Relaxed structures: amorphous Zr52Sr33Si15 oxide

A learned potential made each cell by melting and quenching, and DFT then relaxed it at 0 K.

A cell of the glass, with its volume free (O62Si6Sr12Zr19), relaxed in r2SCAN+rVV10:
99
Lattice="11.1588 0 0 0 11.1588 0 0 0 11.1588" pbc="T T T"
Zr 6.019 3.75 0.098
O 4.077 4.344 0.095
O 9.032 1.472 0.211
O 3.211 0.91 0.299
Zr 11.062 8.328 0.411
O 8.062 4.119 0.528
O 0.978 4.162 0.714
Si 6.096 9.332 0.74
Zr 4.518 6.514 0.75
Zr 10.294 3.455 0.896
O 0.719 10.113 0.883
Zr 7.188 0.772 1.006
Zr 7.968 6.302 0.979
O 0.242 1.654 1.057
O 9.862 5.482 1.531
O 9.452 8.004 1.506
O 6.845 8.184 1.63
O 5.629 10.599 1.661
O 6.27 2.357 1.801
Sr 2.776 2.909 1.781
O 6.074 5.382 1.852
Sr 3.027 10.43 1.999
O 3.027 5.682 2.097
O 0.937 7.449 2.081
O 3.666 8.027 2.085
O 8.36 10.831 2.428
Si 2.431 7.096 2.664
O 9.934 3.051 2.937
Sr 10.671 0.517 3.149
O 8.154 6.677 3.137
Sr 7.648 3.905 3.155
Zr 10.308 6.583 3.155
Zr 8.197 8.964 3.235
O 3.642 1.351 3.623
Sr 5.507 6.883 3.82
O 1.259 2.363 3.896
O 0.662 5.402 3.901
O 10.101 8.511 4.004
O 2.469 7.415 4.24
O 1.679 10.92 4.221
O 6.498 9.171 4.252
Sr 5.801 0.632 4.374
Si 2.3 1.249 4.545
Zr 10.962 3.568 4.7
O 7.521 2.281 4.906
O 9.48 5.234 4.906
O 6.857 5.138 5.212
O 8.544 10.221 5.527
O 3.792 5.401 5.611
Zr 1.725 6.098 5.603
Si 8.218 5.9 5.718
O 8.215 7.515 5.733
O 10.259 2.073 5.954
O 5.333 7.586 6.085
Zr 10.094 8.725 6.125
O 2.423 1.439 6.152
O 1.022 4.258 6.217
O 0.264 7.232 6.33
Zr 6.979 3.318 6.425
Zr 6.705 9.157 6.381
O 5.325 2.425 6.548
O 5.209 10.397 6.471
Sr 2.351 10.196 6.605
Si 4.331 6.497 6.689
O 10.93 10.445 6.74
Zr 9.249 0.533 6.898
O 2.937 7.25 7.122
Sr 3.409 3.552 7.264
O 8.282 5.331 7.286
O 7.908 2.003 7.669
O 5.071 5.72 7.92
O 7.727 10.412 7.938
Sr 0.639 2.448 8.034
O 9.523 8.207 7.97
Sr 5.555 0.783 8.361
O 6.64 8.057 8.355
Sr 10.541 5.967 8.456
O 1.588 4.604 8.803
Zr 6.919 6.03 8.847
O 9.874 1.002 8.877
Sr 4.167 8.413 8.972
O 3.462 2.067 9.058
O 3.496 10.632 9.085
O 6.915 3.976 9.193
Zr 8.313 9.014 9.319
O 1.278 0.697 9.592
Zr 8.46 2.513 9.594
O 10.071 3.659 9.845
Si 2.912 0.792 9.883
O 8.428 6.973 10.138
O 6.597 1.799 10.448
O 0.535 6.835 10.388
O 3.288 6.763 10.407
O 9.974 9.638 10.368
Zr 1.938 5.293 10.532
O 6.185 5.957 10.708
Zr 10.878 0.341 10.778
O 7.14 10.081 10.863
O 4.994 8.513 11.114

A cell of the glass, with its volume free (O63Si5Sr13Zr20), relaxed in r2SCAN+rVV10:
101
Lattice="11.4709 0 0 0 11.4709 0 0 0 11.4709" pbc="T T T"
O 6.259 5.803 0.126
Sr 1.362 6.396 0.294
O 8.542 4.043 0.424
O 4.938 8.647 0.409
O 9.948 0.497 0.477
O 3.451 5.343 0.882
Zr 2.799 9.522 0.934
O 7.106 11.198 0.872
O 0.121 4.328 0.983
Si 7.222 4.83 1.052
O 10.444 6.798 1.075
Zr 4.599 6.76 1.548
Zr 0.105 11.177 1.492
Sr 2.221 3.174 1.614
O 0.699 8.999 1.592
O 6.28 3.689 1.768
Zr 9.966 4.924 1.944
Sr 7.821 1.669 2.029
O 9.64 9.827 2
O 0.447 1.59 2.078
O 7.967 5.779 2.113
O 3.034 7.825 2.091
O 2.269 10.942 2.423
Zr 10.814 7.998 2.675
O 9.588 3.166 3.232
O 5.161 5.929 3.232
O 3.68 3.254 3.548
O 10.178 6.097 3.583
Si 9.371 10.393 3.567
O 10.709 11.336 3.724
Zr 5.572 4.004 3.79
O 8.016 11.205 3.826
Zr 11.226 1.995 4.032
Sr 7.582 7.242 3.964
O 0.709 3.838 4.062
O 5.468 8.591 4.118
O 4.814 0.287 4.241
O 0.638 7.584 4.155
O 6.941 2.37 4.293
O 9.584 8.943 4.285
Zr 2.878 11.433 4.251
Sr 3.066 7.64 4.528
O 1.668 1.527 4.779
O 7.107 5.027 4.86
Zr 0.194 5.695 5.068
Zr 2.503 3.533 5.2
Zr 8.508 3.638 5.151
O 2.281 5.476 5.192
Zr 6.551 0.375 5.284
O 2.424 9.968 5.432
Si 5.588 8.692 5.71
O 10.205 2.045 5.799
O 4.739 4.02 5.778
O 10.06 4.761 5.94
Sr 11.429 9.038 6.15
O 7.057 8.108 6.201
O 5.631 10.199 6.358
O 4.459 7.845 6.51
O 5.652 1.583 6.639
O 0.457 6.77 6.786
O 3.204 2.476 6.937
O 7.853 11.347 6.874
Si 4.799 2.89 6.962
O 8.15 3.376 7.049
O 0.952 3.86 7.11
Sr 6.027 5.885 7.209
Zr 10.215 3.223 7.601
O 9.42 9.17 7.701
Sr 3.494 9.91 7.741
Zr 7.533 9.485 7.794
O 0.957 9.979 8.189
O 5.283 3.532 8.335
Zr 0.757 5.602 8.396
Sr 10.153 11.405 8.36
Sr 7.1 1.653 8.612
Zr 2.059 2.564 8.675
O 0.29 1.886 8.775
O 7.391 7.348 8.787
O 3.104 0.652 8.95
O 9.321 2.118 9.015
O 10.511 4.798 8.959
O 5.614 9.423 9.211
O 4.735 6.377 9.277
O 2.079 4.463 9.511
O 0.393 7.173 9.657
O 7.819 10.837 9.688
Sr 9.434 7.084 10.047
Zr 0.749 9.239 9.952
Zr 5.966 7.572 10.127
O 5.419 1.017 10.279
Si 3.789 0.906 10.397
Sr 4.484 4.336 10.42
O 10.29 9.442 10.44
O 2.441 8.481 10.749
O 3.021 2.272 10.85
Sr 10.568 2.66 10.929
Zr 5.87 10.486 10.996
O 7.553 8.648 11.28
O 1.194 10.816 11.316
Zr 8.756 10.258 11.449
O 3.854 11.087 11.433

A cell of the glass, with its volume free (O62Si6Sr12Zr19), relaxed in r2SCAN+rVV10:
99
Lattice="11.5179 0 0 0 11.5179 0 0 0 11.5179" pbc="T T T"
O 10.556 5.824 0.078
Si 6.89 3.521 0.342
O 10.641 8.657 0.275
O 0.866 0.421 0.444
Zr 1.235 2.408 0.5
O 1.607 4.567 0.511
O 5.469 3.086 0.94
Sr 1.672 8.287 0.885
O 9.819 1.209 1.095
O 7.326 11.056 1.138
O 8.188 8.444 1.319
Si 6.895 9.51 1.269
O 5.554 6.062 1.423
O 7.951 4.067 1.465
Si 9.812 8.722 1.677
O 9.922 10.256 2.235
Zr 0.174 0.099 2.349
O 1.644 10.148 2.449
O 0.904 2.026 2.475
Sr 0.135 5.686 2.546
O 5.942 9.216 2.506
Zr 8.539 0.572 2.579
O 2.533 6.838 2.663
O 10.407 7.767 2.808
Si 8.41 3.883 3.018
Sr 5.236 4.272 3.074
O 9.959 4.136 3.254
O 7.842 2.371 3.424
O 10.149 0.722 3.715
O 7.501 4.92 3.903
O 7.561 10.917 3.996
Zr 2.34 9.779 4.32
O 4.595 2.428 4.476
Zr 3.091 6.804 4.502
O 4.148 8.729 4.466
Zr 6.156 9.435 4.49
Sr 11.235 2.655 4.571
O 1.713 5.084 4.665
Sr 9.822 9.733 4.75
O 0.583 10.922 4.656
O 4.951 5.883 5.039
O 1.619 8.155 5.087
O 7.341 8.018 5.237
O 2.021 1.899 5.358
Sr 6.676 1.478 5.515
Zr 7.074 5.969 5.575
Si 3.552 2.323 5.668
O 5.786 10.678 6.055
O 2.892 10.775 6.051
Zr 1.093 0.277 6.426
O 3.316 3.68 6.624
O 6.421 4.184 6.576
Zr 1.538 4.91 6.613
O 8.883 5.842 6.647
O 10.968 4.055 6.748
O 0.06 6.452 6.746
O 10.885 1.306 6.767
O 8.89 10.467 6.834
O 4.325 1.464 6.869
O 2.94 6.309 6.935
Si 10.353 5.532 7.233
Zr 4.766 5.238 7.27
O 6.192 6.611 7.458
Zr 4.423 10.889 7.511
Sr 1.334 8.183 7.743
O 0.49 10.411 7.76
Sr 7.6 8.584 7.899
O 1.713 1.456 8.1
Zr 11.29 2.525 8.373
O 3.299 9.416 8.415
Zr 10.018 10.77 8.362
O 1.335 4.073 8.645
Zr 3.374 2.425 8.744
Sr 7.823 4.615 8.782
O 10.047 8.786 8.811
O 5.807 9.973 8.821
O 9.377 2.759 8.912
O 4.543 4.104 8.946
O 10.259 5.557 8.872
O 4.221 0.62 9.217
O 11.046 0.75 9.477
O 8.619 11.428 9.794
Sr 1.84 11.182 9.933
O 0.838 7.03 9.993
Zr 4.499 8.833 9.963
O 8.126 7.064 10.071
O 4.881 6.891 10.283
Zr 10.087 7.383 10.27
Zr 0.459 5.085 10.443
Sr 6.291 0.245 10.544
Zr 9.495 1.528 10.638
O 2.785 2.38 10.707
O 11.305 2.998 10.709
O 6.695 4.794 10.851
O 7.565 2.318 10.996
O 3.199 9.54 11.169
Sr 4.034 4.725 11.287
O 6.152 9.01 11.41
Zr 6.533 6.797 11.494

A cell of the glass, with its volume free (O62Si5Sr12Zr20), relaxed in r2SCAN+rVV10:
99
Lattice="11.2793 0 0 0 11.2793 0 0 0 11.2793" pbc="T T T"
O 5.696 0.902 0.041
Zr 8.943 6.45 0.096
O 2.588 1.048 0.221
O 7.02 3.251 0.28
Sr 9.183 10.07 0.482
Zr 2.67 10.355 0.653
O 4.422 3.176 0.754
Zr 1.325 6.496 0.808
O 6.661 9.358 0.812
O 0.306 1.962 1.178
Zr 2.393 3.031 1.183
Sr 9.209 2.822 1.304
O 2.367 5.017 1.687
O 8.711 5.184 1.734
O 8.762 7.823 1.694
O 2.084 8.248 1.684
Zr 5.988 11.134 1.664
O 7.983 0.506 1.853
O 5.234 7.242 1.879
Sr 6.146 4.826 1.986
O 4.187 10.313 2.004
O 11.123 7.089 2.074
O 1.564 10.692 2.42
Zr 6.964 8.192 2.477
O 10.299 10.392 2.763
Zr 0.34 0.982 3.001
Zr 0.495 8.891 2.99
O 5.394 1.264 3.1
O 1.863 2.514 3.196
Zr 9.591 6.2 3.335
O 10.749 4.542 3.549
O 6.931 9.908 3.491
O 9.777 1.645 3.586
Sr 3.531 7.244 3.646
O 7.534 6.638 3.685
Zr 8.617 11.238 3.702
Sr 3.34 0.277 4.066
O 6.467 3.553 4.106
O 10.348 7.93 4.29
Si 6 2.024 4.391
Zr 1.084 4.141 4.668
O 2.904 4.888 4.71
O 1.584 8.569 4.695
O 0.897 0.356 4.796
O 5.188 6.13 4.928
O 7.252 1.13 4.967
O 4.236 9.373 5.025
Sr 8.891 3.021 5.378
O 4.769 2.136 5.491
O 9.017 5.528 5.531
O 8.842 10.15 5.459
Zr 4.615 4.277 5.745
Zr 7.048 6.224 5.663
O 0.549 2.801 6.003
O 0.364 5.709 6.029
Zr 0.091 7.693 6.039
Sr 6.358 10.034 6.123
Zr 2.894 9.338 6.444
Zr 0.654 0.913 6.723
O 6.441 4.672 6.725
O 2.611 11.268 6.716
Si 9.579 10.533 6.838
O 9.798 0.88 6.933
O 7.133 7.774 6.88
O 11.13 9.996 6.907
O 1.666 7.94 7.322
O 3.798 4.16 7.477
O 9.98 7.531 7.512
Zr 9.877 5.284 7.556
O 8.994 3.6 7.664
O 4.247 8.85 7.843
O 8.632 10.016 8.054
Sr 3.807 1.7 8.226
O 5.481 11.066 8.38
Sr 2.533 5.954 8.526
Zr 8.215 8.056 8.606
O 1.233 1.273 8.653
O 0.22 4.89 8.73
Sr 8.378 1.702 8.999
Si 5.039 9.667 9.013
Sr 6.18 4.961 9.121
O 8.554 6.005 9.077
Sr 0.277 8.877 9.229
O 6.331 8.677 9.426
O 5.514 2.744 9.518
O 4.41 6.36 10.115
O 10.308 2.955 10.244
Si 0.057 4.192 10.185
O 9.908 0.402 10.254
O 1.526 7.19 10.324
O 9.413 8.183 10.312
O 4.137 9.535 10.422
Zr 0.435 1.127 10.505
O 1.527 3.637 10.659
O 0.846 10.373 10.988
Si 5.636 2.509 11.108
Zr 5.287 7.712 11.12
O 10.836 5.364 11.235
O 6.953 6.489 11.183

A cell of the glass, with its volume free (O62Si6Sr12Zr19), relaxed in r2SCAN+rVV10:
99
Lattice="11.3054 0 0 0 11.3054 0 0 0 11.3054" pbc="T T T"
Zr 8.84 8.117 0.042
O 0.663 11.01 0.116
O 10.694 2.328 0.193
O 4.994 10.134 0.283
O 3.012 2.39 0.458
O 5.78 4.966 0.572
O 2.965 5.544 0.686
O 2.219 8.752 0.733
O 7.582 9.852 0.699
O 7.031 1.175 0.76
Zr 8.866 2.207 1.002
Si 1.399 5.491 1.054
O 7.185 7.481 1.11
Sr 2.967 11.24 1.094
Zr 7.686 5.426 1.291
O 10.288 8.596 1.297
O 4.635 7.466 1.59
O 1.199 4.006 1.776
Zr 5.946 9.042 1.826
Si 2.461 2.911 1.884
O 8.502 3.766 2.096
Zr 4.604 5.358 2.226
O 1.049 6.619 2.157
Sr 10.833 10.753 2.167
O 9.248 6.219 2.531
Zr 2.824 8.102 2.559
O 1.805 1.633 2.707
O 3.645 3.649 2.699
O 9.5 1.404 2.861
O 4.078 9.664 2.89
O 6.391 5.527 3.049
Zr 10.639 7.439 3.054
Sr 10.564 4.104 3.381
O 1.243 9.159 3.478
O 3.497 6.504 3.726
O 6.781 9.406 3.705
O 9.986 9.175 3.939
Si 9.636 1.272 4.499
O 3.874 1.606 4.5
O 11.176 0.579 4.625
O 10.973 6.234 4.691
Zr 1.839 1.676 4.789
Sr 5.672 6.641 5.022
O 8.537 0.252 5.113
O 1.066 3.399 5.142
Zr 8.376 9.455 5.065
Sr 4.81 10.536 5.064
O 9.567 2.704 5.265
Zr 0.712 9.775 5.355
Sr 1.853 5.734 5.703
O 7.843 7.64 5.757
Si 4.505 2.242 5.878
O 5.082 3.771 5.907
O 1.884 0.005 6.098
Sr 9.049 5.686 6.191
O 1.989 8.402 6.167
O 5.56 1.147 6.357
O 5.332 8.55 6.404
O 10.374 9.528 6.374
O 3.1 2.275 6.802
O 3.999 6.222 7.083
O 7.979 9.803 7.175
Sr 11.045 3.023 7.264
Sr 7.596 0.92 7.395
Zr 3.512 8.211 7.492
O 6.761 6.101 7.587
O 3.83 10.279 7.644
Zr 5.362 4.689 7.719
Zr 6.864 8.152 7.722
O 10.032 7.107 7.759
Zr 2.697 0.631 8.103
O 0.667 5.018 8.233
Zr 9.872 9.028 8.26
O 6.946 3.28 8.402
O 9.303 4.549 8.534
O 9.324 2.005 8.829
O 1.085 1.726 8.883
O 11.226 10.406 8.943
O 5.288 8.507 9.024
O 4.328 1.171 9.148
Si 8.402 3.351 9.172
O 2.471 7.98 9.216
O 4.385 4.51 9.367
Zr 10.618 5.976 9.385
O 8.191 8.566 9.409
Zr 4.824 10.479 9.616
O 6.79 11.245 9.712
Sr 2.132 3.818 9.85
O 2.721 10.661 9.9
O 10.804 8.046 9.997
Zr 10.962 0.874 10.139
Zr 1.259 9.206 10.354
Sr 4.422 6.786 10.545
Sr 5.494 2.751 10.741
O 8.063 3.44 10.76
O 9.154 0.232 11.027
O 0.551 5.477 11
O 8.98 6.132 10.966
Si 7.546 11.228 11.153

A cell of the glass, with its volume free (O63Si6Sr13Zr19), relaxed in r2SCAN+rVV10:
101
Lattice="11.3731 0 0 0 11.3731 0 0 0 11.3731" pbc="T T T"
Sr 5.293 1.087 0.11
O 4.09 3.152 0.239
O 2.656 0.655 0.326
O 0.706 6.871 0.331
Sr 11.109 9.121 0.457
O 3.964 6.923 0.588
O 8.335 8.349 0.586
O 8.89 1.879 0.755
O 2.224 9.372 0.811
O 6.766 10.51 0.802
O 0.169 2.571 0.942
Zr 2.332 2.855 0.895
O 6.79 3.829 1.041
O 1.922 4.765 1.392
Si 2.225 10.875 1.415
Zr 8.664 6.43 1.528
Sr 4.831 8.989 1.54
Si 7.93 9.661 1.479
Zr 10.425 0.995 1.676
O 9.375 10.443 1.787
O 0.718 11.107 1.957
O 9.869 4.935 2.23
Zr 0.414 5.856 2.206
O 10.282 7.542 2.319
O 5.708 1.738 2.506
Si 6.439 3.249 2.526
O 3.469 10.913 2.485
O 7.042 6.443 2.58
Sr 3.836 5.86 2.754
O 2.608 2.377 2.935
O 7.609 9.13 2.994
O 1.65 7.068 3.281
O 10.738 1.768 3.44
O 7.829 3.072 3.359
O 5.409 4.173 3.38
Zr 4.049 1.103 3.708
O 0.45 4.322 3.754
O 4.92 7.957 3.813
Zr 9.747 9.124 3.752
Zr 9.773 3.55 3.882
Zr 6.894 7.451 4.357
O 0.316 9.162 4.37
Sr 7.495 0.895 4.621
Si 1.247 7.855 4.666
Zr 1.745 3.164 4.769
O 8.985 7.702 4.919
O 9.348 10.63 4.929
O 4.799 10.929 4.851
O 3.157 4.494 5.132
O 5.215 2.117 5.197
O 2.729 1.305 5.362
Sr 0.14 0.248 5.546
O 9.328 2.215 5.461
Zr 5.237 4.122 5.509
O 9.565 4.761 5.49
O 6.233 5.931 5.473
O 2.575 8.303 5.464
O 0.493 6.758 5.598
Zr 4.504 9.007 5.564
O 6.538 8.948 5.69
O 0.466 2.779 6.323
Zr 10.019 6.497 6.51
Zr 4.66 0.702 6.736
O 6.947 3.785 6.707
O 6.666 0.638 6.933
Zr 9.955 3.246 7.018
Sr 8.356 9.66 6.955
Sr 2.697 6.236 7.058
O 4.729 7.637 7.137
O 4.647 4.824 7.409
O 8.159 6.854 7.369
O 4.146 10.248 7.456
O 10.59 8.171 7.63
Zr 6.452 5.779 7.668
O 0.239 10.668 7.802
O 10.557 5.116 7.872
O 8.84 1.98 8.146
Zr 6.814 2.381 8.184
O 4.751 1.81 8.367
Si 11.194 9.325 8.613
Zr 5.252 8.812 8.756
O 7.001 9.664 8.983
O 7.032 4.341 9.241
O 6.019 6.959 9.331
Sr 2.218 11.147 9.359
O 2.556 6.21 9.486
O 1.101 8.896 9.555
Sr 8.399 7.591 9.666
O 9.945 9.528 9.656
Sr 0.349 5.165 9.961
Sr 8.664 0.154 10.055
O 10.167 3.219 10.133
O 7.039 1.941 10.171
O 1.411 2.766 10.167
O 3.946 9.201 10.192
Sr 4.683 5.05 10.337
O 11.038 0.644 10.73
Si 11.336 2.24 10.693
Zr 2.513 7.676 10.829
Zr 8.183 3.523 10.929
O 8.787 5.577 11.101
